Relaxed structures: P63/mmc C(0001) on P63/mmc MnAs(10-11)

19 cells of C(0001) on 4 of MnAs(10-11), with [25-70] along [01-1-1]; the film is strained by +1.3% and −2.8% in the plane and +0.1% along its normal. The learned potential PET-MAD placed the film on the substrate, for up to three pairs of terminations. DFT then relaxed up to 6 Å on each side of the interface, with the rest of the substrate held and the rest of the film rigid, and the same atoms of each slab alone.

The interface (As40C152Mn40), relaxed in r2SCAN+rVV10:
232
Lattice="-5.604 6.5419 0 -9.34 -6.5419 0 0 0 38.4" pbc="T T F"
As -9.34 -5.699 6.584
As -11.208 0.843 6.584
As -7.472 0.843 6.584
As -3.736 0.843 6.584
Mn -11.208 -3.93 6.818
Mn -7.472 -3.93 6.818
Mn -9.34 2.612 6.818
Mn -5.604 2.612 6.818
As -13.076 -2.161 7.052
As -9.34 -2.161 7.052
As -5.604 -2.161 7.052
As -7.472 4.381 7.052
Mn -13.076 0.141 8.224
Mn -9.34 0.141 8.224
Mn -5.604 0.141 8.224
Mn -1.868 0.141 8.224
As -11.208 -4.098 9.396
As -7.472 -4.098 9.396
As -9.34 2.443 9.396
As -5.604 2.443 9.396
Mn -9.34 -2.33 9.63
Mn -5.604 -2.33 9.63
Mn -7.472 4.212 9.63
Mn -3.736 4.212 9.63
As -11.208 -0.561 9.864
As -7.472 -0.561 9.864
As -3.736 -0.561 9.864
As -5.604 5.981 9.864
Mn -9.34 -4.801 11.036
Mn -11.208 1.741 11.036
Mn -7.472 1.741 11.036
Mn -3.736 1.741 11.036
As -9.34 -2.498 12.208
As -5.604 -2.498 12.208
As -7.472 4.044 12.208
As -3.736 4.044 12.208
Mn -11.208 -0.729 12.442
Mn -7.472 -0.729 12.442
Mn -3.736 -0.729 12.442
Mn -5.604 5.812 12.442
As -13.076 1.039 12.677
As -9.34 1.039 12.677
As -5.604 1.039 12.677
As -1.868 1.039 12.677
Mn -11.208 -3.2 13.848
Mn -7.472 -3.2 13.848
Mn -9.34 3.342 13.848
Mn -5.604 3.342 13.848
As -11.209 -0.909 15.023
As -7.474 -0.907 15.023
As -3.734 -0.907 15.023
As -5.602 5.633 15.023
Mn -13.078 0.863 15.261
Mn -9.345 0.866 15.271
Mn -5.606 0.866 15.276
Mn -1.865 0.863 15.271
As -9.346 -3.899 15.416
As -5.613 -3.898 15.414
As -7.48 2.641 15.418
As -3.741 2.639 15.418
Mn -13.079 -1.62 16.64
Mn -9.346 -1.617 16.639
Mn -5.605 -1.62 16.634
Mn -7.473 4.918 16.637
Mn -9.35 -4.088 17.939
As -13.081 0.727 17.89
As -9.365 0.714 17.916
As -5.611 0.695 17.934
As -1.855 0.7 17.922
Mn -7.479 2.445 17.943
Mn -3.737 2.442 17.94
Mn -11.219 2.456 17.94
As -11.214 -2.424 18.276
As -7.478 -2.421 18.27
As -3.739 -2.431 18.273
As -5.606 4.103 18.274
Mn -3.715 -0.214 19.342
Mn -5.565 6.324 19.346
Mn -11.247 -0.205 19.363
Mn -7.506 -0.207 19.35
C -13.839 0.11 21.646
C -8.794 -5.159 21.673
C -10.202 -5.05 21.698
C -6.53 -4.124 21.68
C -7.938 -4.021 21.698
C -10.757 -3.782 21.716
C -5.676 -2.993 21.723
C -8.498 -2.759 21.736
C -9.904 -2.651 21.735
C -12.729 -2.415 21.724
C -3.413 -1.968 21.731
C -6.237 -1.726 21.736
C -7.642 -1.621 21.728
C -10.463 -1.381 21.72
C -11.871 -1.274 21.699
C -3.978 -0.692 21.692
C -5.385 -0.583 21.72
C -8.203 -0.347 21.677
C -9.612 -0.239 21.691
C -12.428 0 21.651
C -1.712 0.347 21.692
C -3.119 0.457 21.672
C -5.939 0.691 21.703
C -7.344 0.8 21.664
C -10.166 1.034 21.678
C -11.573 1.147 21.656
C -3.682 1.731 21.697
C -5.087 1.834 21.712
C -7.906 2.074 21.682
C -9.311 2.175 21.697
C -2.827 2.865 21.716
C -5.642 3.1 21.721
C -7.053 3.206 21.71
C -9.87 3.439 21.726
C -4.79 4.232 21.721
C -7.615 4.47 21.723
C -5.354 5.506 21.682
C -6.761 5.615 21.7
C -10.217 -5.056 25.002
C -7.957 -4.022 25.003
C -9.364 -3.92 25.006
C -5.697 -2.989 25.007
C -7.104 -2.886 25.007
C -9.921 -2.647 25.009
C -11.329 -2.542 25.007
C -3.435 -1.956 25.006
C -4.843 -1.854 25.007
C -7.66 -1.613 25.008
C -9.068 -1.51 25.006
C -11.889 -1.269 25.001
C -13.298 -1.164 24.998
C -2.581 -0.821 25.003
C -5.399 -0.58 25.006
C -6.806 -0.476 25.004
C -9.628 -0.237 25.001
C -11.037 -0.131 24.997
C -13.857 0.11 24.995
C -0.32 0.213 24.998
C -3.138 0.453 25.002
C -4.545 0.556 25.005
C -7.366 0.796 25.002
C -8.774 0.902 24.998
C -11.595 1.143 24.997
C -13.003 1.247 24.995
C -2.284 1.589 25.004
C -5.104 1.829 25.006
C -6.513 1.935 25.003
C -9.334 2.175 25.002
C -10.742 2.28 25
C -2.842 2.862 25.007
C -4.25 2.967 25.007
C -7.073 3.208 25.004
C -8.481 3.313 25.004
C -4.811 4.24 25.003
C -6.22 4.346 25.003
C -6.778 5.619 25
C -8.814 -5.246 28.324
C -10.222 -5.14 28.324
C -6.553 -4.213 28.324
C -7.961 -4.107 28.324
C -10.78 -3.869 28.324
C -5.699 -3.074 28.324
C -8.519 -2.836 28.324
C -9.927 -2.73 28.324
C -12.747 -2.492 28.324
C -3.438 -2.041 28.324
C -6.258 -1.803 28.324
C -7.666 -1.697 28.324
C -10.485 -1.459 28.324
C -11.893 -1.352 28.324
C -3.996 -0.77 28.324
C -5.404 -0.664 28.324
C -8.224 -0.426 28.324
C -9.632 -0.319 28.324
C -12.452 -0.082 28.324
C -13.86 0.025 28.324
C -1.735 0.263 28.324
C -3.143 0.369 28.324
C -5.963 0.607 28.324
C -7.371 0.713 28.324
C -10.19 0.951 28.324
C -11.598 1.058 28.324
C -3.702 1.64 28.324
C -5.109 1.746 28.324
C -7.929 1.984 28.324
C -9.337 2.091 28.324
C -2.848 2.779 28.324
C -5.668 3.017 28.324
C -7.076 3.124 28.324
C -9.895 3.362 28.324
C -4.814 4.157 28.324
C -7.634 4.394 28.324
C -5.373 5.427 28.324
C -6.781 5.534 28.324
C -10.175 -5.202 31.852
C -7.913 -4.169 31.852
C -9.321 -4.062 31.852
C -5.652 -3.136 31.852
C -7.06 -3.029 31.852
C -9.88 -2.791 31.852
C -11.288 -2.685 31.852
C -3.391 -2.103 31.852
C -4.799 -1.996 31.852
C -7.619 -1.758 31.852
C -9.026 -1.652 31.852
C -11.846 -1.414 31.852
C -13.254 -1.308 31.852
C -2.538 -0.963 31.852
C -5.357 -0.725 31.852
C -6.765 -0.619 31.852
C -9.585 -0.381 31.852
C -10.993 -0.275 31.852
C -13.812 -0.037 31.852
C -0.276 0.069 31.852
C -3.096 0.307 31.852
C -4.504 0.414 31.852
C -7.324 0.652 31.852
C -8.732 0.758 31.852
C -11.551 0.996 31.852
C -12.959 1.102 31.852
C -2.243 1.447 31.852
C -5.062 1.685 31.852
C -6.47 1.791 31.852
C -9.29 2.029 31.852
C -10.698 2.135 31.852
C -2.801 2.718 31.852
C -4.209 2.824 31.852
C -7.029 3.062 31.852
C -8.437 3.168 31.852
C -4.767 4.095 31.852
C -6.175 4.201 31.852
C -6.734 5.472 31.852

The interface (As40C152Mn40), relaxed in r2SCAN+rVV10:
232
Lattice="-5.604 6.5419 0 -9.34 -6.5419 0 0 0 40.32" pbc="T T F"
Mn -11.208 -1.459 6.885
Mn -7.472 -1.459 6.885
Mn -3.736 -1.459 6.885
Mn -5.604 5.083 6.885
As -9.34 -5.699 8.056
As -11.208 0.843 8.056
As -7.472 0.843 8.056
As -3.736 0.843 8.056
Mn -11.208 -3.93 8.291
Mn -7.472 -3.93 8.291
Mn -9.34 2.612 8.291
Mn -5.604 2.612 8.291
As -13.076 -2.161 8.525
As -9.34 -2.161 8.525
As -5.604 -2.161 8.525
As -7.472 4.381 8.525
Mn -13.076 0.141 9.697
Mn -9.34 0.141 9.697
Mn -5.604 0.141 9.697
Mn -1.868 0.141 9.697
As -11.208 -4.098 10.868
As -7.472 -4.098 10.868
As -9.34 2.443 10.868
As -5.604 2.443 10.868
Mn -9.34 -2.33 11.103
Mn -5.604 -2.33 11.103
Mn -7.472 4.212 11.103
Mn -3.736 4.212 11.103
As -11.208 -0.561 11.337
As -7.472 -0.561 11.337
As -3.736 -0.561 11.337
As -5.604 5.981 11.337
Mn -9.34 -4.801 12.509
Mn -11.208 1.741 12.509
Mn -7.472 1.741 12.509
Mn -3.736 1.741 12.509
As -9.34 -2.498 13.681
As -5.604 -2.498 13.681
As -7.472 4.044 13.681
As -3.736 4.044 13.681
Mn -11.208 -0.729 13.915
Mn -7.472 -0.729 13.915
Mn -3.736 -0.729 13.915
Mn -5.604 5.812 13.915
As -13.076 1.039 14.149
As -9.34 1.039 14.149
As -5.604 1.039 14.149
As -1.868 1.039 14.149
Mn -11.212 -3.208 15.277
Mn -7.476 -3.208 15.276
Mn -9.343 3.334 15.277
Mn -5.608 3.334 15.278
As -11.207 -0.948 16.546
As -7.471 -0.947 16.547
As -3.732 -0.947 16.547
As -5.601 5.595 16.546
Mn -13.078 0.852 16.764
Mn -9.345 0.852 16.764
Mn -5.607 0.852 16.764
Mn -1.871 0.852 16.764
As -9.345 -3.9 16.875
As -5.61 -3.898 16.875
As -7.478 2.641 16.878
As -3.741 2.64 16.878
Mn -13.069 -1.664 18.211
Mn -9.337 -1.66 18.211
Mn -5.596 -1.658 18.212
Mn -7.464 4.882 18.213
Mn -9.328 -4.273 19.349
As -13.075 0.634 19.306
As -9.348 0.644 19.305
As -5.606 0.646 19.308
As -1.863 0.643 19.306
Mn -11.215 2.273 19.352
Mn -7.476 2.271 19.357
Mn -3.729 2.268 19.357
As -11.201 -2.525 19.702
As -7.469 -2.515 19.698
As -3.733 -2.522 19.701
As -5.598 4.015 19.703
C -9.028 -5.477 23.022
C -6.765 -4.447 23.028
C -8.173 -4.341 23.032
C -10.994 -4.102 23.038
C -5.913 -3.307 23.042
C -8.734 -3.069 23.049
C -3.652 -2.275 23.05
C -6.472 -2.033 23.047
C -7.88 -1.932 23.049
C -10.7 -1.691 23.047
C -12.108 -1.589 23.042
C -4.212 -1.002 23.037
C -5.619 -0.897 23.033
C -8.439 -0.659 23.035
C -9.846 -0.557 23.033
C -12.666 -0.316 23.028
C -14.074 -0.209 23.027
C -1.951 0.03 23.024
C -3.358 0.134 23.024
C -6.179 0.375 23.024
C -7.587 0.478 23.023
C -10.405 0.717 23.025
C -11.812 0.82 23.025
C -1.096 1.166 23.026
C -3.917 1.408 23.022
C -5.324 1.511 23.029
C -8.145 1.752 23.023
C -9.553 1.855 23.03
C -3.062 2.544 23.032
C -5.881 2.784 23.042
C -7.289 2.888 23.036
C -10.109 3.129 23.048
C -3.622 3.817 23.049
C -7.848 4.162 23.044
C -5.586 5.196 23.042
C -6.995 5.298 23.037
C -10.141 -2.965 23.05
C -5.029 3.922 23.052
C -8.21 -4.302 26.37
C -9.618 -4.198 26.371
C -5.949 -3.27 26.372
C -7.357 -3.166 26.371
C -10.177 -2.924 26.371
C -11.585 -2.821 26.371
C -3.688 -2.236 26.37
C -5.095 -2.133 26.37
C -7.915 -1.892 26.372
C -9.323 -1.788 26.373
C -12.142 -1.547 26.37
C -13.55 -1.443 26.37
C -2.834 -1.099 26.371
C -5.654 -0.86 26.37
C -7.062 -0.756 26.37
C -9.881 -0.514 26.371
C -11.289 -0.411 26.371
C -14.109 -0.171 26.369
C -0.573 -0.067 26.369
C -3.393 0.175 26.369
C -4.801 0.276 26.37
C -7.619 0.518 26.369
C -9.027 0.622 26.369
C -11.848 0.863 26.369
C -13.256 0.966 26.37
C -1.131 1.207 26.369
C -2.539 1.311 26.369
C -5.358 1.55 26.37
C -6.766 1.655 26.37
C -9.585 1.896 26.37
C -10.993 1.999 26.369
C -3.098 2.584 26.372
C -4.506 2.687 26.37
C -7.324 2.929 26.37
C -8.732 3.033 26.37
C -5.062 3.961 26.372
C -6.47 4.065 26.371
C -7.03 5.338 26.37
C -9.061 -5.545 29.711
C -6.799 -4.512 29.711
C -8.207 -4.406 29.711
C -11.027 -4.168 29.711
C -5.946 -3.373 29.711
C -8.765 -3.135 29.711
C -10.174 -3.029 29.711
C -3.685 -2.34 29.711
C -6.504 -2.102 29.711
C -7.912 -1.996 29.711
C -10.732 -1.758 29.711
C -12.14 -1.651 29.711
C -4.243 -1.069 29.711
C -5.651 -0.963 29.711
C -8.471 -0.725 29.711
C -9.879 -0.618 29.711
C -12.698 -0.38 29.711
C -14.106 -0.274 29.711
C -1.982 -0.036 29.711
C -3.39 0.07 29.711
C -6.209 0.308 29.711
C -7.617 0.415 29.711
C -10.437 0.653 29.711
C -11.845 0.759 29.711
C -1.128 1.103 29.711
C -3.948 1.341 29.711
C -5.356 1.448 29.711
C -8.176 1.685 29.711
C -9.584 1.792 29.711
C -3.095 2.481 29.711
C -5.914 2.718 29.711
C -7.322 2.825 29.711
C -10.142 3.063 29.711
C -3.653 3.751 29.711
C -5.061 3.858 29.711
C -7.881 4.096 29.711
C -5.619 5.129 29.711
C -7.027 5.235 29.711
C -8.16 -4.468 33.239
C -9.568 -4.361 33.239
C -5.899 -3.434 33.239
C -7.307 -3.328 33.239
C -10.126 -3.09 33.239
C -11.534 -2.984 33.239
C -3.637 -2.402 33.239
C -5.045 -2.295 33.239
C -7.865 -2.057 33.239
C -9.273 -1.951 33.239
C -12.093 -1.713 33.239
C -13.501 -1.607 33.239
C -2.784 -1.262 33.239
C -5.604 -1.024 33.239
C -7.012 -0.918 33.239
C -9.831 -0.68 33.239
C -11.239 -0.574 33.239
C -14.059 -0.336 33.239
C -0.523 -0.229 33.239
C -3.343 0.009 33.239
C -4.75 0.115 33.239
C -7.57 0.353 33.239
C -8.978 0.459 33.239
C -11.798 0.697 33.239
C -13.206 0.804 33.239
C -1.081 1.042 33.239
C -2.489 1.148 33.239
C -5.309 1.386 33.239
C -6.717 1.492 33.239
C -9.536 1.73 33.239
C -10.944 1.837 33.239
C -3.047 2.419 33.239
C -4.455 2.525 33.239
C -7.275 2.763 33.239
C -8.683 2.869 33.239
C -5.014 3.796 33.239
C -6.422 3.902 33.239
C -6.98 5.173 33.239
